Relaxed structures from a DFT study of P on In's site near the interface of HfO2 on In-terminated InP(001)

They can include metastable forms and reference structures, such as a clean host or a free molecule. Learned potentials proposed many of the starting structures, and made any amorphous part.

A periodic cell (H2Hf40In47O91P41, charge -1, net moment 1 μB), relaxed in r2SCAN:
221
Lattice="11.8136 0 0 0 11.8136 0 -0.8021 0.7051 27.9106" pbc="T T T"
O 1.32 1.629 0.221
In 9.141 5.601 0.17
In 11.675 8.834 0.239
In 5.272 9.294 0.257
H 9.615 10.5 0.285
In 8.771 0.195 0.614
In 11.549 3.149 0.747
In 2.719 0.151 1.145
P 7.15 4.524 1.499
P 10.03 7.509 1.637
P 4.006 7.574 1.629
P 1.33 4.874 1.657
P 4.297 1.944 1.841
P 6.931 10.58 1.751
P 1.025 10.387 1.988
P 10.018 1.741 2.148
In 5.639 6.092 2.999
In 8.467 9.039 3.107
In 2.641 3.372 3.236
In 11.551 6.114 3.211
In 5.593 0.238 3.32
In 2.644 8.948 3.334
In 8.424 3.252 3.363
In 11.495 0.184 3.484
P 7.038 7.545 4.614
P 1.241 1.768 4.731
P 4.195 4.748 4.691
P 10.009 4.712 4.726
P 9.941 10.441 4.722
P 4.078 10.545 4.737
P 7.04 1.696 4.808
P 1.137 7.549 4.794
In 2.626 0.23 6.234
In 8.547 0.176 6.215
In 5.561 3.215 6.22
In 11.497 3.214 6.202
In 2.673 6.125 6.24
In 8.523 6.157 6.209
In 5.586 9.033 6.161
In 11.474 9.053 6.237
P 10.042 1.676 7.64
P 7.076 10.486 7.639
P 4.091 1.735 7.676
P 1.134 4.714 7.712
P 7.053 4.667 7.695
P 4.111 7.613 7.722
P 9.986 7.612 7.702
P 1.114 10.583 7.681
In 5.622 12.027 9.041
In 8.556 3.146 9.115
In 2.597 3.204 9.152
In 5.581 6.121 9.219
In 11.469 6.215 9.241
In 2.593 9.116 9.167
In 8.602 9.136 9.227
In 11.379 11.962 9.226
P 4.176 10.569 10.535
P 7.098 1.611 10.56
P 1.132 1.706 10.588
P 10.04 4.602 10.599
P 7.133 7.556 10.642
P 4.031 4.667 10.672
P 10.197 10.341 10.748
P 1.16 7.696 10.798
In 5.524 3.055 11.94
In 8.609 11.846 11.948
In 2.676 12.044 11.946
In 5.625 9.075 12.017
In -0.237 3.234 12.123
In 8.574 6.009 12.138
In 2.543 6.138 12.284
P 0.468 8.408 12.848
P 10.019 1.635 13.389
P 6.999 4.448 13.434
P 1.351 10.425 13.392
P 4.175 7.688 13.549
P 7.089 10.482 13.546
P 4.148 1.6 13.578
P 0.964 4.745 13.776
P 9.998 7.279 13.773
In 11.343 11.738 14.598
In 2.832 3.398 14.728
In 8.342 2.825 14.828
In 5.648 6.068 14.785
In 8.404 8.824 14.972
In 5.793 12.065 15.027
In 3.001 9.363 15.055
O 10.159 10.135 15.178
O 3.989 5.044 15.593
In 10.969 5.979 15.774
O 7.213 1.459 15.941
O 9.49 4.233 15.898
O 7.085 7.114 15.907
O 4.494 10.618 16.023
H 2.121 8.92 16.468
O -0.218 11.801 16.7
O 2.504 3.06 16.79
O -0.42 7.919 16.757
Hf 10.697 9.835 17.047
O 0.935 5.631 17.128
O 8.595 9.03 17.16
Hf 3.107 5.096 17.411
O 5.056 1.15 17.631
O 6.975 3.602 17.704
Hf 8.907 4.061 17.784
O 2.988 7.103 17.84
O 6.815 11.226 17.801
O 9.104 2.021 17.918
O 10.238 5.736 17.918
Hf 7.178 7.387 17.873
O -0.025 2.795 17.966
Hf 4.833 10.854 17.953
Hf 7.094 1.501 18.153
Hf 3.379 2.008 18.238
Hf 0.968 7.537 18.22
Hf 10.931 1.05 18.337
O 4.375 3.853 18.349
O 5.805 8.795 18.267
O 0.6 9.54 18.327
O 9.752 11.108 18.326
O 5.458 6.303 18.379
O 2.918 11.774 18.413
Hf 0.059 4.532 18.791
O 7.83 5.587 18.937
Hf 8.103 10.159 19.025
O 2.03 4.843 19.204
Hf 5.971 4.549 19.442
Hf 4.234 7.659 19.415
O 8.498 7.966 19.407
O 3.975 9.772 19.537
O 9.917 4.127 19.6
O 0.441 11.888 19.599
Hf 1.862 10.429 19.667
O 6.285 2.575 19.853
O -0.222 6.85 19.875
O 2.136 8.172 19.949
O 7.72 12.26 19.911
Hf 9.512 6.313 19.995
O 3.068 2.466 20.156
O 10.392 1.486 20.505
O 4.132 5.602 20.519
O 6.789 9.808 20.629
O 9.494 10.115 20.614
O 4.995 12.103 20.678
O 0.302 4.054 20.785
Hf 2.306 4.297 21.158
Hf 10.943 11.473 21.241
O 0.535 9.889 21.339
Hf 6.761 1.394 21.409
O 4.842 7.991 21.378
Hf 4.962 10.21 21.431
Hf 10.234 3.274 21.464
O 6.485 4.987 21.484
O 2.822 11.085 21.493
O 9.296 5.213 21.721
Hf 0.974 7.787 21.709
Hf 3.376 1.253 21.763
O 8.235 2.734 22.052
Hf 8.201 9.894 22.123
O 1.971 2.677 22.32
Hf 5.006 6.128 22.328
O 1.814 5.974 22.361
O 4.999 2.098 22.535
O 8.197 7.974 22.506
O 6.709 11.398 22.617
O 0.425 12.262 22.609
O 9.662 11.224 22.835
O -0.482 7.711 22.939
O 2.283 8.748 22.98
O 3.913 4.53 23.089
O -0.616 3.384 23.246
Hf 7.859 4.614 23.152
Hf 1.618 10.681 23.256
O 4.608 10.181 23.419
O 2.725 0.746 23.754
Hf 0.751 2.062 23.908
O 6.518 6.064 23.853
O 4.026 6.804 24.124
O 6.551 3.273 24.335
O 9.087 5.946 24.304
O 8.043 9.844 24.267
O -0.069 10.015 24.292
Hf 4.606 2.998 24.407
Hf 2.219 5.665 24.399
Hf 8.045 7.745 24.487
O 8.959 3.438 24.584
Hf 6.243 10.872 24.616
O 10.83 0.914 24.745
O 2.17 3.586 24.685
O 0.178 5.895 24.803
O 5.994 8.48 24.777
Hf 3.72 8.803 24.786
Hf 9.879 10.802 24.805
O 5.22 0.897 24.937
Hf -0.12 8.036 24.906
O 2.441 10.365 25.121
Hf 10.422 4.668 25.177
O 1.956 7.598 25.279
O 7.947 12.025 25.283
O 9.793 8.564 25.396
Hf 7.811 2.145 25.604
Hf 5.49 6.549 25.707
Hf 3.393 12.085 25.772
O 1.423 1.218 25.912
O -0.085 3.228 25.864
O 4.966 4.62 25.958
O 4.817 10.428 26.102
O 3.712 2.382 26.385
O 7.344 6.87 26.384
Hf -0.623 1.201 26.641
O 4.168 7.766 26.644
Hf 1.846 3.27 26.674
O 2.227 5.227 26.684
O 10.669 11.072 26.745
O 9.394 2.013 26.958
O 9.802 5.056 27.127
O 0.206 8.215 27.066
O 6.736 2.272 27.3
In 2.004 7.173 27.504
O 3.123 11.603 27.747
In 5.119 3.485 27.811

A periodic cell (H2Hf40In47O91P41), relaxed in r2SCAN:
221
Lattice="11.8136 0 0 0 11.8136 0 -0.8021 0.7051 27.9106" pbc="T T T"
H 9.501 10.491 0.135
O 1.323 1.628 0.216
In 9.131 5.606 0.179
In 11.669 8.825 0.232
In 5.265 9.267 0.241
In 8.717 0.168 0.61
In 11.513 3.111 0.741
In 2.713 0.138 1.137
P 7.136 4.518 1.504
P 10.014 7.513 1.646
P 3.987 7.562 1.634
P 1.294 4.842 1.659
P 6.899 10.554 1.774
P 4.284 1.931 1.851
P 1.009 10.38 1.987
P 9.982 1.699 2.146
In 5.608 6.071 3.005
In 8.432 9.016 3.129
In 2.606 3.344 3.239
In 11.526 6.092 3.209
In 5.558 0.217 3.334
In 2.613 8.928 3.335
In 8.399 3.224 3.36
In 11.465 0.157 3.489
P 6.987 7.529 4.641
P 1.205 1.741 4.749
P 4.157 4.728 4.701
P 9.976 4.693 4.731
P 9.909 10.42 4.74
P 7.005 1.682 4.818
P 1.106 7.527 4.801
P 4.037 10.524 4.754
In 8.504 0.157 6.216
In 5.52 3.194 6.224
In 11.456 3.19 6.204
In 2.639 6.104 6.246
In 8.481 6.132 6.209
In 5.524 9.013 6.193
In 11.44 9.024 6.242
In 2.582 0.197 6.252
P 4.048 1.713 7.69
P 9.995 1.658 7.65
P 1.108 4.681 7.723
P 7.005 4.652 7.707
P 9.943 7.59 7.711
P 7.023 10.479 7.655
P 1.063 10.551 7.712
P 4.028 7.599 7.777
In 8.492 3.112 9.113
In 5.56 12.007 9.063
In 2.56 3.167 9.173
In 5.541 6.112 9.225
In 11.406 6.152 9.216
In 2.495 9.091 9.244
In 8.567 9.141 9.216
In 11.331 11.95 9.232
P 7.042 1.594 10.582
P 1.093 1.67 10.618
P 10.013 4.546 10.593
P 7.093 7.571 10.637
P 4.12 10.532 10.568
P 4.002 4.645 10.686
P 10.159 10.326 10.756
P 1.006 7.622 10.908
In 8.574 11.837 11.948
In 5.512 3.063 11.981
In 5.585 9.057 12.047
In 2.591 11.962 11.978
In -0.259 3.212 12.14
In 8.615 6.064 12.05
In 2.535 6.072 12.3
P 0.409 8.188 13.034
P 9.967 1.647 13.385
P 7.031 4.529 13.416
P 1.177 10.32 13.437
P 7.052 10.485 13.55
P 4.103 1.563 13.586
P 4.125 7.68 13.579
P 10.141 7.408 13.672
P 0.949 4.699 13.813
In 11.277 11.791 14.634
In 8.329 2.885 14.828
In 2.834 3.376 14.773
In 5.655 6.1 14.804
In 8.406 8.897 14.986
In 2.962 9.359 15.096
In 5.78 12.083 15.056
O 10.142 10.154 15.199
O 4.016 5.025 15.591
In 11.062 5.982 15.764
O 7.17 7.161 15.85
O 7.22 1.49 15.912
O 9.51 4.313 15.855
O 4.481 10.609 16.018
H 2.137 8.973 16.554
O -0.362 7.93 16.712
O -0.188 11.799 16.705
O 2.526 3.069 16.828
O 0.996 5.644 17.128
Hf 10.728 9.841 17.065
O 8.633 9.027 17.159
Hf 3.171 5.11 17.434
O 5.084 1.149 17.599
O 7.026 3.62 17.677
Hf 8.961 4.077 17.761
O 3.032 7.119 17.837
O 6.843 11.234 17.765
O 9.13 2.031 17.881
O -0.041 2.821 17.932
O 10.294 5.748 17.89
Hf 7.233 7.397 17.854
Hf 4.859 10.856 17.948
Hf 7.123 1.518 18.134
Hf 1.011 7.545 18.217
Hf 10.951 1.066 18.346
Hf 3.421 2.01 18.253
O 5.494 6.303 18.325
O 5.862 8.8 18.262
O 0.599 9.536 18.349
O 9.774 11.12 18.321
O 4.428 3.848 18.352
O 2.95 11.78 18.412
Hf 0.101 4.545 18.786
O 7.876 5.6 18.912
Hf 8.115 10.176 19.025
O 2.073 4.849 19.205
Hf 6.017 4.567 19.432
Hf 4.281 7.662 19.413
O 8.523 7.971 19.399
O 4.01 9.774 19.525
O 9.949 4.152 19.587
O 0.471 11.898 19.593
Hf 1.891 10.437 19.669
O 6.324 2.59 19.829
O -0.187 6.847 19.864
O 2.17 8.18 19.941
O 7.736 12.267 19.885
Hf 9.548 6.321 19.996
O 3.102 2.477 20.162
O 10.412 1.491 20.484
O 4.185 5.634 20.488
O 6.811 9.818 20.622
O 9.509 10.127 20.606
O 5.016 12.115 20.66
O 0.335 4.05 20.773
Hf 2.336 4.3 21.165
Hf 10.967 11.476 21.236
O 0.559 9.896 21.333
Hf 6.782 1.406 21.396
O 4.869 8.007 21.38
Hf 4.986 10.223 21.428
Hf 10.257 3.282 21.455
O 6.518 5.003 21.472
O 2.847 11.089 21.486
O 9.327 5.225 21.716
Hf 1.006 7.795 21.706
Hf 3.402 1.259 21.768
O 8.257 2.744 22.035
Hf 8.22 9.904 22.122
O 1.995 2.679 22.318
Hf 5.033 6.138 22.325
O 1.837 5.98 22.354
O 5.031 2.102 22.527
O 8.215 7.984 22.506
O 6.728 11.412 22.6
O 0.443 12.268 22.603
O 9.686 11.222 22.829
O -0.455 7.719 22.928
O 2.311 8.757 22.974
O 3.937 4.531 23.056
Hf 7.883 4.625 23.149
O -0.592 3.379 23.223
Hf 1.635 10.688 23.256
O 4.632 10.198 23.414
O 2.739 0.747 23.751
O 6.533 6.066 23.848
Hf 0.767 2.069 23.904
O 4.038 6.801 24.123
O 6.58 3.285 24.334
O 9.101 5.96 24.304
O 8.046 9.859 24.268
O -0.051 10.025 24.293
Hf 4.633 3.009 24.407
Hf 2.228 5.672 24.4
Hf 8.052 7.757 24.486
O 8.992 3.45 24.567
Hf 6.255 10.904 24.61
O 10.846 0.917 24.74
O 2.197 3.595 24.682
O 0.189 5.902 24.8
O 5.999 8.473 24.767
Hf 3.742 8.81 24.774
Hf 9.89 10.811 24.803
O 5.224 0.916 24.928
Hf -0.109 8.045 24.899
O 2.463 10.369 25.117
Hf 10.43 4.687 25.196
O 1.968 7.607 25.275
O 7.966 12.06 25.251
O 9.805 8.579 25.386
Hf 7.848 2.169 25.609
Hf 5.5 6.555 25.708
O -0.066 3.237 25.848
Hf 3.404 12.093 25.774
O 1.437 1.225 25.91
O 4.977 4.622 25.948
O 4.842 10.445 26.097
O 3.723 2.389 26.395
O 7.352 6.877 26.384
Hf -0.61 1.205 26.635
O 4.182 7.785 26.646
Hf 1.854 3.276 26.673
O 2.236 5.234 26.684
O 10.667 11.08 26.752
O 9.426 2.052 26.963
O 9.792 5.062 27.133
O 0.202 8.209 27.062
O 6.743 2.273 27.295
In 2.006 7.178 27.497
O 3.122 11.589 27.743
In 5.119 3.482 27.809

A periodic cell (H2Hf40In47O91P41), relaxed in r2SCAN:
221
Lattice="11.8136 0 0 0 11.8136 0 -0.8021 0.7051 27.9106" pbc="T T T"
O 1.33 1.618 0.23
In 9.156 5.597 0.151
In 11.693 8.858 0.268
In 5.287 9.301 0.25
In 8.865 0.228 0.632
H 9.852 10.553 0.61
In 11.604 3.19 0.736
In 2.747 0.165 1.146
P 7.174 4.532 1.498
P 10.06 7.495 1.632
P 4.043 7.584 1.63
P 1.387 4.904 1.655
P 6.995 10.589 1.688
P 4.335 1.951 1.839
P 1.079 10.394 2.01
P 10.082 1.805 2.16
In 5.691 6.117 2.984
In 8.521 9.055 3.062
In 2.701 3.4 3.224
In 11.602 6.139 3.2
In 5.676 0.253 3.272
In 2.722 8.975 3.34
In 8.466 3.29 3.359
In 11.547 0.215 3.463
P 7.101 7.572 4.599
P 1.302 1.798 4.717
P 10.063 4.742 4.722
P 4.256 4.77 4.685
P 9.984 10.467 4.692
P 4.189 10.568 4.73
P 7.098 1.706 4.801
P 1.199 7.572 4.784
In 8.612 0.19 6.197
In 2.737 0.281 6.181
In 5.627 3.238 6.202
In 11.558 3.247 6.173
In 2.744 6.157 6.22
In 8.565 6.174 6.187
In 5.694 9.061 6.163
In 11.529 9.091 6.185
P 10.09 1.718 7.619
P 1.221 10.607 7.6
P 4.175 1.762 7.682
P 1.2 4.743 7.687
P 7.116 4.681 7.695
P 4.21 7.63 7.701
P 10.064 7.624 7.662
P 7.191 10.502 7.692
In 5.7 0.237 9.051
In -0.199 0.299 9.085
In 8.614 3.171 9.127
In 2.688 3.271 9.124
In 2.7 9.157 9.091
In 5.668 6.152 9.22
In 11.509 6.207 9.197
In 8.671 9.039 9.229
P 4.219 10.607 10.523
P 7.176 1.616 10.59
P 1.224 1.794 10.579
P 10.066 4.649 10.605
P 10.335 10.509 10.625
P 4.062 4.756 10.671
P 7.212 7.552 10.709
P 1.124 7.855 10.679
In 5.527 3.068 11.943
In 2.709 12.08 11.935
In 5.668 9.116 11.993
P -0.211 9.152 11.994
In -0.202 3.283 12.101
In 8.665 11.887 12.082
In 2.489 6.22 12.237
In 8.633 5.988 12.261
P 1.227 10.463 13.21
P 10.07 1.702 13.441
P 6.972 4.447 13.453
P 4.177 7.715 13.494
P 4.161 1.603 13.581
P 7.145 10.44 13.572
P 0.99 4.801 13.738
P 10.095 7.213 13.857
In 11.342 11.76 14.649
In 2.838 3.429 14.704
In 5.609 6.069 14.799
In 8.302 2.824 14.864
In 8.451 8.725 14.996
In 2.932 9.31 14.976
In 5.785 12.023 15.03
O 10.164 10.136 15.185
O 3.947 5.08 15.6
O 7.191 1.429 15.94
In 10.856 5.961 15.877
O 7.033 7.1 15.922
O 9.443 4.183 15.965
O 4.408 10.595 15.966
H 1.895 9.057 16.31
O -0.224 11.804 16.727
O 2.455 3.074 16.756
O 11.31 7.901 16.838
O 0.851 5.607 17.144
Hf 10.676 9.834 17.064
O 8.554 9.016 17.167
Hf 3.037 5.101 17.414
O 4.989 1.135 17.605
O 6.902 3.582 17.703
Hf 8.827 4.041 17.839
O 2.909 7.134 17.798
O 6.741 11.206 17.787
Hf 7.113 7.371 17.891
Hf 4.757 10.834 17.916
O 9.045 2.008 17.953
O -0.033 2.77 18.008
O 10.16 5.721 17.981
Hf 7.029 1.483 18.156
Hf 3.31 1.999 18.214
O 5.731 8.777 18.247
O 4.295 3.845 18.347
Hf 0.896 7.504 18.273
O 0.6 9.522 18.316
O 9.702 11.107 18.307
Hf 10.881 1.047 18.37
O 5.383 6.285 18.374
O 2.865 11.76 18.4
Hf -0.002 4.511 18.826
O 7.751 5.568 18.978
Hf 8.055 10.155 19.015
O 1.966 4.906 19.224
Hf 4.169 7.654 19.403
O 8.428 7.954 19.416
Hf 5.891 4.534 19.462
O 3.925 9.765 19.524
O 9.863 4.097 19.636
O 0.393 11.862 19.605
Hf 1.823 10.415 19.678
O 6.23 2.56 19.855
O -0.293 6.845 19.925
O 7.664 12.243 19.896
Hf 9.439 6.306 20.035
O 2.094 8.145 19.968
O 3.003 2.45 20.137
O 10.354 1.466 20.52
O 4.098 5.564 20.527
O 6.752 9.792 20.625
O 9.46 10.114 20.597
O 4.955 12.089 20.682
O 0.263 4.029 20.805
Hf 2.27 4.293 21.169
O 0.499 9.871 21.348
Hf 10.914 11.454 21.259
Hf 6.718 1.375 21.411
O 4.8 7.972 21.356
Hf 4.925 10.196 21.425
Hf 10.193 3.252 21.493
O 6.442 4.962 21.498
O 2.787 11.071 21.497
Hf 0.927 7.772 21.733
Hf 3.336 1.242 21.752
O 9.254 5.184 21.75
O 8.196 2.704 22.066
Hf 8.176 9.872 22.111
O 1.943 2.671 22.326
Hf 4.975 6.119 22.331
O 1.779 5.96 22.371
O 4.96 2.089 22.526
O 8.189 7.946 22.488
O 6.688 11.384 22.614
O 0.405 12.253 22.615
O 9.633 11.203 22.84
O -0.519 7.698 22.97
O 2.252 8.736 22.989
O 3.88 4.524 23.097
Hf 7.814 4.586 23.173
O -0.649 3.381 23.28
Hf 1.594 10.666 23.267
O 4.583 10.16 23.412
O 2.712 0.743 23.755
Hf 0.731 2.044 23.919
O 6.49 6.057 23.854
O 4.005 6.798 24.126
O 8.027 9.817 24.247
O 6.511 3.256 24.335
O 9.056 5.919 24.313
O -0.091 10.001 24.302
Hf 4.567 2.984 24.397
Hf 2.196 5.659 24.412
Hf 8.031 7.723 24.478
O 8.914 3.409 24.61
Hf 6.228 10.838 24.611
O 2.139 3.577 24.686
O 10.813 0.899 24.752
O 0.157 5.885 24.817
O 5.98 8.474 24.777
Hf 3.695 8.793 24.79
Hf 9.853 10.78 24.812
O 5.222 0.882 24.939
Hf -0.142 8.025 24.935
O 2.421 10.36 25.127
Hf 10.407 4.638 25.154
O 1.937 7.589 25.288
O 7.924 11.971 25.322
O 9.767 8.549 25.407
Hf 7.754 2.104 25.6
Hf 5.473 6.542 25.709
Hf 3.388 12.076 25.768
O 1.407 1.206 25.91
O -0.111 3.214 25.893
O 4.946 4.617 25.962
O 4.797 10.411 26.093
O 3.698 2.371 26.375
O 7.328 6.863 26.383
Hf -0.636 1.183 26.647
O 4.149 7.755 26.647
Hf 1.837 3.259 26.672
O 2.215 5.217 26.687
O 10.652 11.054 26.744
O 9.355 1.951 26.957
O 9.813 5.048 27.123
O 0.207 8.224 27.086
O 6.736 2.273 27.316
In 2.004 7.171 27.511
O 3.137 11.609 27.747
In 5.123 3.488 27.802

A periodic cell (H2Hf40In47O91P41, charge +1, net moment 1 μB), relaxed in r2SCAN:
221
Lattice="11.8136 0 0 0 11.8136 0 -0.8021 0.7051 27.9106" pbc="T T T"
O 1.338 1.617 0.223
In 9.157 5.588 0.158
In 5.289 9.278 0.242
In 11.683 8.841 0.256
H 9.754 10.501 0.464
In 8.834 0.198 0.616
In 11.585 3.155 0.74
In 2.744 0.147 1.139
P 7.172 4.512 1.504
P 10.054 7.482 1.645
P 4.034 7.568 1.635
P 1.365 4.874 1.665
P 6.972 10.568 1.715
P 4.329 1.931 1.85
P 1.067 10.378 2.005
P 10.06 1.757 2.156
In 5.671 6.089 2.986
In 8.496 9.027 3.074
In 2.678 3.368 3.229
In 11.579 6.101 3.211
In 5.647 0.226 3.293
In 2.697 8.95 3.34
In 8.451 3.248 3.359
In 11.533 0.185 3.468
P 7.072 7.544 4.615
P 1.278 1.767 4.736
P 4.233 4.743 4.692
P 10.039 4.695 4.745
P 9.964 10.442 4.702
P 7.078 1.68 4.818
P 1.17 7.548 4.789
P 4.154 10.54 4.753
In 8.589 0.16 6.204
In 2.702 0.251 6.203
In 5.597 3.21 6.207
In 11.527 3.193 6.2
In 2.711 6.127 6.213
In 8.531 6.135 6.19
In 5.659 9.032 6.178
In 11.501 9.063 6.189
P 1.178 10.576 7.633
P 10.068 1.649 7.673
P 4.145 1.738 7.7
P 1.178 4.709 7.697
P 7.076 4.653 7.716
P 4.151 7.606 7.717
P 10.032 7.594 7.666
P 7.162 10.481 7.708
In 8.571 3.126 9.127
In 2.653 3.235 9.141
In 2.657 9.136 9.117
In 5.668 12.028 9.063
In 5.596 6.117 9.216
In 11.478 6.17 9.18
In 8.628 8.998 9.222
In -0.228 12.041 9.161
P 4.179 10.591 10.54
P 7.139 1.591 10.615
P 1.186 1.772 10.617
P 10.046 4.612 10.59
P 4.011 4.727 10.707
P 7.125 7.555 10.686
P 1.068 7.809 10.722
P 10.29 10.397 10.73
In 5.503 3.055 11.975
In 5.622 9.119 12.021
In 2.673 12.053 11.957
In -0.239 3.273 12.122
In 8.558 5.978 12.126
P -0.218 9.082 12.071
In 8.618 11.87 12.12
In 2.467 6.203 12.276
P 1.2 10.404 13.245
P 10.053 1.685 13.444
P 6.978 4.463 13.453
P 4.154 7.703 13.526
P 4.105 1.61 13.61
P 7.054 10.489 13.601
P 0.935 4.8 13.779
P 9.916 7.224 13.83
In 11.331 11.755 14.649
In 2.801 3.44 14.751
In 5.621 6.079 14.815
In 8.326 2.856 14.865
In 8.372 8.838 15.022
In 2.963 9.285 15.056
In 5.736 12.092 15.105
O 10.166 10.113 15.169
O 3.957 5.075 15.595
In 10.976 5.97 15.836
O 7.223 1.455 15.927
O 9.484 4.264 15.911
O 7.057 7.139 15.901
O 4.428 10.58 16.003
H 1.888 9.135 16.368
O -0.194 11.779 16.713
O 2.486 3.089 16.798
O -0.426 7.9 16.768
O 0.925 5.614 17.136
Hf 10.707 9.824 17.056
O 8.585 9.013 17.166
Hf 3.116 5.123 17.446
O 5.033 1.138 17.558
O 6.964 3.6 17.685
Hf 8.891 4.063 17.806
O 2.956 7.16 17.793
O 6.782 11.217 17.777
O 9.088 2.023 17.911
O 10.232 5.732 17.943
Hf 7.154 7.378 17.888
Hf 4.801 10.836 17.949
O -0.033 2.781 17.969
Hf 7.078 1.499 18.147
Hf 3.366 2.003 18.226
O 5.411 6.28 18.34
Hf 0.94 7.502 18.269
O 5.784 8.782 18.268
O 0.601 9.509 18.33
O 9.734 11.107 18.291
Hf 10.912 1.047 18.363
O 4.36 3.84 18.353
O 2.91 11.768 18.414
Hf 0.048 4.512 18.81
O 7.804 5.582 18.951
Hf 8.085 10.165 19.021
O 2.012 4.92 19.225
Hf 4.21 7.653 19.418
O 8.468 7.959 19.41
Hf 5.95 4.545 19.456
O 3.955 9.761 19.531
O 9.903 4.12 19.614
O 0.427 11.865 19.592
Hf 1.852 10.416 19.681
O 6.272 2.566 19.835
O -0.255 6.845 19.915
O 7.704 12.254 19.883
Hf 9.487 6.311 20.031
O 2.127 8.144 19.963
O 3.045 2.464 20.139
O 10.386 1.472 20.494
O 4.144 5.597 20.508
O 6.784 9.803 20.622
O 9.488 10.123 20.593
O 4.986 12.093 20.653
O 0.303 4.022 20.785
Hf 2.307 4.298 21.174
O 0.529 9.877 21.34
Hf 10.944 11.461 21.254
Hf 6.749 1.383 21.403
O 4.837 7.986 21.367
Hf 4.958 10.205 21.43
Hf 10.225 3.259 21.477
O 6.479 4.971 21.487
O 2.818 11.075 21.492
O 9.291 5.192 21.738
Hf 0.96 7.776 21.734
Hf 3.365 1.247 21.752
O 8.228 2.711 22.048
Hf 8.203 9.878 22.113
O 1.974 2.672 22.321
Hf 5.008 6.124 22.333
O 1.804 5.963 22.368
O 4.995 2.086 22.517
O 8.213 7.954 22.489
O 6.71 11.393 22.604
O 0.431 12.258 22.608
O 9.662 11.206 22.834
O -0.491 7.702 22.962
O 2.282 8.741 22.986
O 3.911 4.521 23.069
Hf 7.848 4.592 23.168
O -0.62 3.378 23.255
Hf 1.619 10.672 23.267
O 4.61 10.172 23.413
O 2.735 0.744 23.751
Hf 0.755 2.052 23.913
O 6.516 6.055 23.851
O 4.025 6.793 24.127
O 8.042 9.827 24.247
O 6.544 3.26 24.328
O 9.08 5.926 24.309
O -0.066 10.006 24.298
Hf 4.599 2.987 24.396
Hf 2.215 5.662 24.413
Hf 8.048 7.731 24.478
O 8.951 3.416 24.595
Hf 6.248 10.857 24.61
O 10.835 0.901 24.744
O 2.174 3.582 24.683
O 0.178 5.89 24.815
O 5.997 8.467 24.771
Hf 3.723 8.796 24.786
Hf 9.876 10.786 24.808
O 5.236 0.894 24.933
Hf -0.122 8.031 24.929
O 2.447 10.361 25.124
Hf 10.425 4.65 25.168
O 1.958 7.595 25.289
O 7.95 11.992 25.304
O 9.787 8.559 25.402
Hf 7.795 2.119 25.602
Hf 5.493 6.543 25.711
Hf 3.405 12.079 25.77
O 1.43 1.209 25.908
O -0.083 3.215 25.87
O 4.967 4.612 25.954
O 4.825 10.42 26.092
O 3.718 2.374 26.384
O 7.347 6.862 26.383
Hf -0.616 1.185 26.638
O 4.173 7.765 26.65
Hf 1.853 3.261 26.67
O 2.23 5.22 26.689
O 10.677 11.057 26.743
O 9.387 1.973 26.96
O 9.818 5.042 27.128
O 0.209 8.212 27.084
O 6.751 2.263 27.311
In 2.012 7.171 27.508
O 3.144 11.595 27.745
In 5.131 3.475 27.801
